Relaxed structures: Pnma LaYO3(100) on Pm-3m Ca3BiN(110)

2 cells of LaYO3(100) on 3 of Ca3BiN(110), with [010] along [1-11]; the film is strained by +1.8% and −0.5% in the plane and −0.4% along its normal. The learned potential PET-MAD placed the film on the substrate, for up to three pairs of terminations. DFT then relaxed up to 6 Å on each side of the interface, with the rest of the substrate held and the rest of the film rigid, and the same atoms of each slab alone.

The interface (21 Bi, 63 Ca, 24 La, 21 N, 72 O and 24 Y atoms), relaxed in r2SCAN+rVV10:
225
Lattice="4.8769 6.897 0 -9.7538 6.897 0 0 0 56" pbc="T T F"
Ca -7.319 5.337 7.074
Ca -2.442 5.337 7.074
Ca 2.435 5.337 7.074
Ca 0.001 3.282 8.393
N -2.442 3.603 8.433
N 2.434 3.603 8.433
Bi -4.879 6.813 8.427
Bi -0.002 6.813 8.427
Ca -4.876 10.179 8.393
Ca 0.001 10.179 8.393
N -2.442 10.5 8.433
Bi -4.879 13.71 8.427
Ca -7.314 8.52 9.957
Ca -2.437 8.52 9.957
Ca 2.44 8.52 9.957
Ca -2.437 5.089 10.265
Ca 2.439 5.089 10.265
Ca -2.437 11.986 10.265
Ca 0.001 0.014 11.848
Ca -4.876 6.911 11.848
Ca 0.001 6.911 11.848
Bi -0.003 3.398 11.863
N -7.317 6.902 11.865
N -2.44 6.902 11.865
N 2.436 6.902 11.865
Bi -4.88 10.295 11.863
Bi -0.003 10.295 11.863
Ca -2.438 1.724 13.555
Ca -7.315 5.173 13.555
Ca -2.438 5.173 13.555
Ca 2.438 5.173 13.555
Ca -7.315 8.621 13.555
Ca -2.439 8.621 13.555
Bi 0 0 15.28
Ca -4.877 3.449 15.28
N -2.439 3.449 15.28
Ca 0 3.449 15.28
N 2.438 3.448 15.28
Bi -4.877 6.897 15.28
Bi 0 6.897 15.28
Ca -4.877 10.345 15.28
N -2.439 10.345 15.28
Ca -2.438 1.724 17.004
Ca -7.315 5.173 17.004
Ca -2.438 5.173 17.004
Ca 2.438 5.173 17.004
Ca -7.315 8.621 17.004
Ca -2.439 8.621 17.004
Ca 0 0 18.728
Bi -4.877 3.449 18.728
Bi 0 3.449 18.728
N -7.315 6.897 18.728
Ca -4.877 6.897 18.728
N -2.439 6.897 18.728
Ca 0 6.897 18.728
N 2.438 6.897 18.728
Bi -4.877 10.345 18.728
Ca -2.438 1.724 20.452
Ca -7.315 5.173 20.452
Ca -2.438 5.173 20.452
Ca 2.438 5.173 20.452
Ca -7.315 8.621 20.452
Ca -2.439 8.621 20.452
Bi 0 0 22.177
Ca -4.877 3.449 22.177
N -2.439 3.449 22.177
Ca 0 3.449 22.177
N 2.438 3.448 22.177
Bi -4.877 6.897 22.177
Bi 0 6.897 22.177
Ca -4.877 10.345 22.177
N -2.439 10.345 22.177
Ca -2.438 1.724 23.901
Ca -7.315 5.173 23.901
Ca -2.438 5.173 23.901
Ca 2.438 5.173 23.901
Ca -7.315 8.621 23.901
Ca -2.439 8.621 23.901
Ca -9.724 6.883 25.63
N -7.299 6.918 25.567
Ca -4.876 6.889 25.581
N -2.427 6.865 25.64
Ca -0.005 6.919 25.607
Bi -4.892 10.329 25.59
Bi -0.005 10.26 25.593
Bi 0.022 3.452 25.653
N 2.423 6.88 25.687
Ca 2.453 5.043 27.218
Ca -2.352 11.992 27.215
Ca -2.521 5.039 27.299
Ca -7.264 8.535 27.362
Ca -2.603 8.512 27.447
Ca -2.204 1.742 27.467
N -2.813 3.419 28.943
N -2.456 10.401 28.854
Bi -9.417 6.923 28.962
Bi -4.981 6.999 28.984
Ca -0.155 9.731 29.081
Ca -4.837 10.31 29.051
N 2.585 3.898 29.296
Ca 0.377 3.241 29.725
Bi -0.346 6.631 29.99
Ca 2.698 5.992 30.187
Ca -7.022 5.08 30.445
Ca -3.033 5.073 30.42
O 0.501 2.782 32.008
O -1.663 10.159 32.098
O -4.154 5.829 32.281
O 3.297 6.366 32.303
O -7.615 6.066 32.543
La -2.168 7.639 32.743
La 2.538 3.946 32.843
La 0.382 0.644 32.926
O -2.792 2.728 32.865
Y -5.707 7.243 32.978
Y 1.56 7.464 33.119
Y -0.993 3.981 33.154
Y -3.387 10.914 33.227
O -4.119 8.778 33.303
La -4.728 3.87 33.428
O 0.841 5.309 33.514
O -7.137 8.793 34.019
O -0.367 8.228 34.096
O -1.97 5.656 34.281
O -5.311 11.249 34.29
O -0.423 2.934 34.947
O -5.31 6.403 34.944
O -2.24 10.695 34.987
O 2.428 7.211 35.095
O -8.924 6.945 35.57
O -4.076 3.585 35.79
La 0.193 5.736 35.814
La -4.806 9.206 35.78
Y 1.389 2.2 36.014
Y -3.409 5.75 36.023
Y 3.866 5.718 36.002
Y -1.027 9.146 36.111
La -2.211 2.231 36.39
O 2.058 4.343 36.375
La -7.039 5.697 36.403
O -2.886 7.916 36.415
O -1.649 5.127 37.231
O 0.137 7.631 37.224
O -6.526 8.575 37.231
O -4.74 11.08 37.224
O 0.131 2.464 37.929
O -4.745 5.912 37.929
O 3.225 6.856 37.925
O -1.652 10.305 37.925
O -2.899 2.717 38.731
O -7.776 6.165 38.731
La 2.674 3.944 38.804
La -2.203 7.393 38.804
Y -1.048 3.993 39.094
Y -5.925 7.442 39.094
Y 1.393 7.443 39.094
Y -3.484 10.891 39.094
La 0.109 0.598 39.377
La -4.768 4.047 39.377
O 0.804 5.272 39.452
O -4.073 8.721 39.452
O -2.228 5.529 40.247
O -7.105 8.977 40.247
O -0.445 8.044 40.25
O -5.322 11.492 40.25
O -0.441 2.852 40.947
O -5.318 6.301 40.947
O 2.645 7.249 40.962
O -2.232 10.697 40.962
O -4.072 3.549 41.755
La 0.111 5.772 41.834
O -8.949 6.998 41.755
La -4.766 9.22 41.834
Y 1.394 2.27 42.113
Y -3.483 5.718 42.113
Y 3.831 5.719 42.116
Y -1.046 9.168 42.116
La -2.197 2.217 42.403
La -7.074 5.666 42.403
O 1.979 4.442 42.479
O -2.898 7.891 42.479
O -1.649 5.127 43.28
O 0.137 7.631 43.273
O -6.526 8.575 43.28
O -4.74 11.08 43.273
O 0.131 2.464 43.978
O -4.745 5.912 43.978
O 3.225 6.856 43.974
O -1.652 10.305 43.974
La 2.661 3.947 44.816
La -2.215 7.396 44.816
O -2.862 2.689 44.881
O -7.74 6.138 44.881
Y -1.015 3.981 45.167
Y -5.892 7.429 45.167
Y 1.414 7.412 45.168
Y -3.463 10.861 45.168
La 0.074 0.618 45.475
La -4.803 4.067 45.475
O 0.815 5.261 45.568
O -4.062 8.71 45.568
O -2.296 5.514 46.215
O -0.464 8.085 46.224
O -7.173 8.963 46.215
O -5.341 11.534 46.224
O -0.343 2.74 46.966
O -5.22 6.188 46.966
O 2.807 7.192 46.967
O -2.07 10.641 46.967
O -4.166 3.611 47.882
O -9.043 7.059 47.882
La 0.257 5.663 48.032
La -4.62 9.111 48.032
Y -3.273 5.689 48.098
Y -0.949 8.971 48.097
Y -8.15 9.138 48.098
Y -5.826 12.42 48.097
La -2.314 2.304 48.291
La -7.191 5.753 48.291
O 2.069 4.375 48.509
O -2.808 7.823 48.509
O -1.596 4.555 48.949
O -6.473 8.003 48.949
O 0.68 7.772 48.954
O -4.197 11.22 48.954

The strained slab of Pnma LaYO3(100) alone (24 La, 72 O and 24 Y atoms), relaxed in r2SCAN+rVV10:
120
Lattice="4.8769 6.897 0 -9.7538 6.897 0 0 0 30.24" pbc="T T F"
O 0.681 2.569 6.782
O -4.195 6.01 6.791
O 3.303 6.269 6.783
O -1.582 9.716 6.776
O -2.786 2.622 7.206
O -7.663 6.072 7.208
La 2.576 4.004 7.446
La -2.301 7.454 7.449
Y -0.941 3.775 7.62
Y -5.816 7.22 7.622
Y 1.624 7.394 7.617
Y -3.257 10.844 7.617
La 0.268 0.468 7.718
La -4.617 3.903 7.717
O 0.715 5.321 7.803
O -4.164 8.768 7.804
O -2.05 5.434 8.766
O -0.312 7.906 8.757
O -6.938 8.879 8.76
O -5.19 11.344 8.763
O -0.431 2.897 9.494
O -5.308 6.36 9.504
O 2.615 7.203 9.494
O -2.253 10.655 9.487
O -4.042 3.514 10.175
La 0.095 5.761 10.249
O -8.921 6.961 10.176
La -4.783 9.206 10.25
Y 1.43 2.215 10.562
Y -3.446 5.663 10.562
Y 3.884 5.681 10.565
Y -0.993 9.132 10.566
O 2.036 4.388 10.816
O -2.839 7.837 10.815
La -2.191 2.197 10.907
La -7.068 5.647 10.907
O -1.634 5.104 11.749
O 0.152 7.608 11.742
O -6.511 8.552 11.749
O -4.725 11.057 11.742
O 0.146 2.441 12.447
O -4.731 5.889 12.447
O 3.24 6.833 12.443
O -1.637 10.282 12.443
O -2.884 2.694 13.249
O -7.761 6.142 13.249
La 2.689 3.921 13.322
La -2.188 7.37 13.322
Y -1.033 3.97 13.612
Y -5.91 7.419 13.612
Y 1.407 7.419 13.612
Y -3.469 10.868 13.612
La 0.124 0.575 13.895
La -4.753 4.024 13.895
O 0.819 5.249 13.971
O -4.058 8.697 13.971
O -2.213 5.506 14.765
O -0.43 8.021 14.768
O -7.09 8.954 14.765
O -5.307 11.469 14.768
O -0.427 2.829 15.465
O -5.303 6.277 15.465
O 2.66 7.226 15.48
O -2.217 10.674 15.48
O -4.057 3.526 16.273
O -8.934 6.975 16.273
La 0.126 5.749 16.352
La -4.751 9.197 16.352
Y 1.409 2.247 16.631
Y -3.468 5.695 16.631
Y 3.846 5.696 16.634
Y -1.031 9.144 16.634
La -2.182 2.194 16.922
La -7.059 5.643 16.922
O 1.994 4.419 16.997
O -2.883 7.868 16.997
O -1.634 5.104 17.798
O 0.152 7.608 17.791
O -6.511 8.552 17.798
O -4.725 11.057 17.791
O 0.146 2.441 18.496
O -4.731 5.889 18.496
O 3.24 6.833 18.492
O -1.637 10.282 18.492
La 2.676 3.924 19.334
La -2.2 7.373 19.334
O -2.848 2.666 19.399
O -7.725 6.115 19.399
Y -1.001 3.958 19.685
Y -5.877 7.406 19.685
Y 1.429 7.389 19.686
Y -3.448 10.838 19.686
La 0.089 0.595 19.993
La -4.788 4.044 19.993
O 0.829 5.238 20.086
O -4.048 8.687 20.086
O -2.281 5.491 20.733
O -0.449 8.062 20.742
O -7.158 8.94 20.733
O -5.326 11.511 20.742
O -0.328 2.717 21.484
O -5.205 6.165 21.484
O 2.821 7.169 21.486
O -2.055 10.618 21.486
O -4.151 3.587 22.4
O -9.028 7.036 22.4
La 0.272 5.639 22.55
Y -3.258 5.666 22.617
Y -0.935 8.948 22.615
Y -8.135 9.114 22.617
La -4.605 9.088 22.55
Y -5.811 12.396 22.615
La -2.299 2.281 22.809
La -7.176 5.73 22.809
O 2.084 4.352 23.027
O -2.793 7.8 23.027
O -1.581 4.532 23.467
O 0.695 7.749 23.472
O -6.458 7.98 23.467
O -4.182 11.197 23.472
